Relaxed structures: Ba2ZnSi3

One point defect at a time was put into Ba2ZnSi3: Si vacancy (site 1 of 2); Si vacancy (site 2 of 2); Ba vacancy (next to 8 Si and 4 Zn). The perfect cell has 24 atoms. Its lattice was held, and the atoms relaxed.

Ba2ZnSi3 (Fmmm), relaxed in r2SCAN:
{"group": "Fmmm", "cell": {"a": 8.355, "b": 10.265, "c": 14.47}, "sites": [["Ba", "8f", 0.25, 0.25, 0.25], ["Ba", "8h", 0, 0.2427, 0], ["Si", "8i", 0, 0, 0.1653], ["Si", "16n", 0.2492, 0, 0.0826], ["Zn", "8i", 0, 0, 0.334]]}

Ba2ZnSi3 (Fmmm), relaxed in PBEsol:
{"group": "Fmmm", "cell": {"a": 8.295, "b": 10.041, "c": 14.365}, "sites": [["Ba", "8f", 0.25, 0.25, 0.25], ["Ba", "8h", 0, 0.2425, 0], ["Si", "8i", 0, 0, 0.1655], ["Si", "16n", 0.2492, 0, 0.0826], ["Zn", "8i", 0, 0, 0.334]]}

Ba2ZnSi3 (Fmmm), relaxed in r2SCAN+SOC:
{"group": "Fmmm", "cell": {"a": 8.355, "b": 10.262, "c": 14.47}, "sites": [["Ba", "8f", 0.25, 0.25, 0.25], ["Ba", "8h", 0, 0.2427, 0], ["Si", "8i", 0, 0, 0.1653], ["Si", "16n", 0.2492, 0, 0.0826], ["Zn", "8i", 0, 0, 0.334]]}

A neutral Si vacancy (site 1 of 2) in Ba2ZnSi3 (Fmmm), 24-atom cell, relaxed in r2SCAN:
23
Lattice="8.3553 0 0 0 5.1323 -7.2349 0 5.1323 7.2349" pbc="T T T"
Si 2.067 5.132 -6.022
Si 6.288 5.132 -6.022
Si 0 5.132 -4.831
Zn 4.178 5.132 -4.839
Zn 0 5.132 -2.448
Si 4.178 5.132 -2.403
Si 2.063 5.132 -1.208
Si 6.292 5.132 -1.208
Ba 0 2.521 -0.006
Ba 4.178 2.701 0.005
Ba 4.178 7.564 0.005
Ba 0 7.744 -0.006
Si 2.121 5.132 1.179
Si 6.234 5.132 1.179
Zn 0 5.132 2.318
Ba 2.1 2.626 3.597
Ba 6.255 2.626 3.597
Ba 2.1 7.638 3.597
Ba 6.255 7.638 3.597
Si 0 5.132 4.829
Zn 4.178 5.132 5.024
Si 2.046 5.132 6.07
Si 6.309 5.132 6.07

A neutral Si vacancy (site 1 of 2) in Ba2ZnSi3 (Fmmm), 24-atom cell, relaxed in PBEsol:
23
Lattice="8.2953 0 0 0 5.0204 -7.1823 0 5.0204 7.1823" pbc="T T T"
Si 2.059 5.02 -5.981
Si 6.237 5.02 -5.981
Si 0 5.02 -4.796
Zn 4.148 5.02 -4.798
Zn 0 5.02 -2.419
Si 4.148 5.02 -2.377
Si 2.055 5.02 -1.187
Si 6.24 5.02 -1.187
Ba 0 2.455 -0.009
Ba 4.148 2.627 0.008
Ba 4.148 7.414 0.008
Ba 0 7.585 -0.009
Si 2.126 5.02 1.189
Si 6.169 5.02 1.189
Zn 0 5.02 2.3
Ba 2.079 2.559 3.57
Ba 6.216 2.559 3.57
Ba 2.079 7.482 3.57
Ba 6.216 7.482 3.57
Si 0 5.02 4.788
Zn 4.148 5.02 4.94
Si 2.036 5.02 6.014
Si 6.26 5.02 6.014

A neutral Si vacancy (site 1 of 2) in Ba2ZnSi3 (Fmmm), 24-atom cell, relaxed in r2SCAN+SOC:
23
Lattice="8.3553 0 0 0 5.1309 -7.2349 0 5.1309 7.2349" pbc="T T T"
Si 2.067 5.131 -6.022
Si 6.288 5.131 -6.022
Si 0 5.131 -4.831
Zn 4.178 5.131 -4.839
Zn 0 5.131 -2.448
Si 4.178 5.131 -2.403
Si 2.063 5.131 -1.208
Si 6.292 5.131 -1.208
Ba 0 2.52 -0.006
Ba 4.178 2.7 0.005
Ba 4.178 7.562 0.005
Ba 0 7.741 -0.006
Si 2.121 5.131 1.179
Si 6.234 5.131 1.179
Zn 0 5.131 2.318
Ba 2.1 2.626 3.597
Ba 6.255 2.626 3.597
Ba 2.1 7.635 3.597
Ba 6.255 7.635 3.597
Si 0 5.131 4.83
Zn 4.178 5.131 5.024
Si 2.047 5.131 6.07
Si 6.309 5.131 6.07

A neutral Si vacancy (site 2 of 2) in Ba2ZnSi3 (Fmmm), 24-atom cell, relaxed in r2SCAN:
23
Lattice="8.3553 0 0 0 5.1323 -7.2349 0 5.1323 7.2349" pbc="T T T"
Si 6.267 5.132 -6.062
Si 8.282 5.132 -4.792
Zn 4.304 5.132 -4.74
Ba 2.089 2.602 -3.632
Ba 2.089 7.663 -3.632
Zn 8.282 5.132 -2.384
Si 4.155 5.132 -2.327
Si 2.056 5.132 -1.188
Si 6.236 5.132 -1.138
Ba 0.03 2.406 0.004
Ba 4.171 2.588 -0.011
Ba 4.171 7.677 -0.011
Ba 0.03 7.858 0.004
Si 2.095 5.132 1.189
Si 6.245 5.132 1.192
Si 4.19 5.132 2.357
Zn 8.34 5.132 2.373
Ba 6.271 2.587 3.631
Ba 6.271 7.678 3.631
Si 0.057 5.132 4.783
Zn 4.147 5.132 4.778
Si 2.108 5.132 6.011
Si 6.295 5.132 6

A neutral Si vacancy (site 2 of 2) in Ba2ZnSi3 (Fmmm), 24-atom cell, relaxed in PBEsol:
23
Lattice="8.2953 0 0 0 5.0204 -7.1823 0 5.0204 7.1823" pbc="T T T"
Si 6.23 5.02 -6.02
Si 8.252 5.02 -4.776
Zn 4.222 5.02 -4.745
Ba 2.075 2.551 -3.609
Ba 2.075 7.49 -3.609
Zn 8.232 5.02 -2.377
Si 4.126 5.02 -2.323
Si 2.044 5.02 -1.177
Si 6.194 5.02 -1.138
Ba 0.028 2.376 0.008
Ba 4.142 2.538 -0.013
Ba 4.142 7.503 -0.013
Ba 0.028 7.665 0.008
Si 2.081 5.02 1.186
Si 6.204 5.02 1.188
Si 4.159 5.02 2.35
Zn 8.285 5.02 2.368
Ba 6.215 2.525 3.601
Ba 6.215 7.516 3.601
Si 0.061 5.02 4.766
Zn 4.117 5.02 4.757
Si 2.092 5.02 6.002
Si 6.257 5.02 5.958

A neutral Si vacancy (site 2 of 2) in Ba2ZnSi3 (Fmmm), 24-atom cell, relaxed in r2SCAN+SOC:
23
Lattice="8.3553 0 0 0 5.1309 -7.2349 0 5.1309 7.2349" pbc="T T T"
Si 6.267 5.131 -6.062
Si 8.282 5.131 -4.793
Zn 4.303 5.131 -4.74
Ba 2.089 2.602 -3.633
Ba 2.089 7.66 -3.633
Zn 8.282 5.131 -2.384
Si 4.155 5.131 -2.327
Si 2.056 5.131 -1.188
Si 6.237 5.131 -1.138
Ba 0.03 2.406 0.004
Ba 4.171 2.587 -0.011
Ba 4.171 7.675 -0.011
Ba 0.03 7.856 0.004
Si 2.095 5.131 1.189
Si 6.245 5.131 1.192
Si 4.19 5.131 2.357
Zn 8.341 5.131 2.373
Ba 6.271 2.586 3.632
Ba 6.271 7.675 3.632
Si 0.057 5.131 4.784
Zn 4.147 5.131 4.778
Si 2.108 5.131 6.011
Si 6.295 5.131 6

A neutral Ba vacancy (next to 8 Si and 4 Zn) in Ba2ZnSi3 (Fmmm), 24-atom cell, relaxed in r2SCAN:
{"group": "C222", "cell": {"a": 10.265, "b": 14.47, "c": 8.355}, "sites": [["Ba", "2a", 0, 0, 0], ["Ba", "2b", 0, 0.5, 0], ["Ba", "2d", 0, 0, 0.5], ["Ba", "8l", 0.0079, 0.257, 0.7469], ["Si", "8l", 0.2387, 0.086, 0.7502], ["Si", "8l", 0.2459, 0.1681, 0.5023], ["Si", "8l", 0.2495, 0.1672, 0], ["Zn", "8l", 0.2472, 0.0828, 0.2536]]}

A neutral Ba vacancy (next to 8 Si and 4 Zn) in Ba2ZnSi3 (Fmmm), 24-atom cell, relaxed in PBEsol:
{"group": "C222", "cell": {"a": 10.041, "b": 14.365, "c": 8.295}, "sites": [["Ba", "2a", 0, 0, 0], ["Ba", "2b", 0, 0.5, 0], ["Ba", "2d", 0, 0, 0.5], ["Ba", "8l", 0.0075, 0.2562, 0.7478], ["Si", "8l", 0.2389, 0.0859, 0.7504], ["Si", "8l", 0.2458, 0.168, 0.5022], ["Si", "8l", 0.2492, 0.1671, 0.0004], ["Zn", "8l", 0.2467, 0.0827, 0.2534]]}

A neutral Ba vacancy (next to 8 Si and 4 Zn) in Ba2ZnSi3 (Fmmm), 24-atom cell, relaxed in r2SCAN+SOC:
{"group": "C222", "cell": {"a": 10.262, "b": 14.47, "c": 8.355}, "sites": [["Ba", "2a", 0, 0, 0], ["Ba", "2b", 0, 0.5, 0], ["Ba", "2d", 0, 0, 0.5], ["Ba", "8l", 0.0078, 0.257, 0.7469], ["Si", "8l", 0.2386, 0.086, 0.7502], ["Si", "8l", 0.2459, 0.1681, 0.5023], ["Si", "8l", 0.2495, 0.1672, 0.0001], ["Zn", "8l", 0.2473, 0.0828, 0.2536]]}
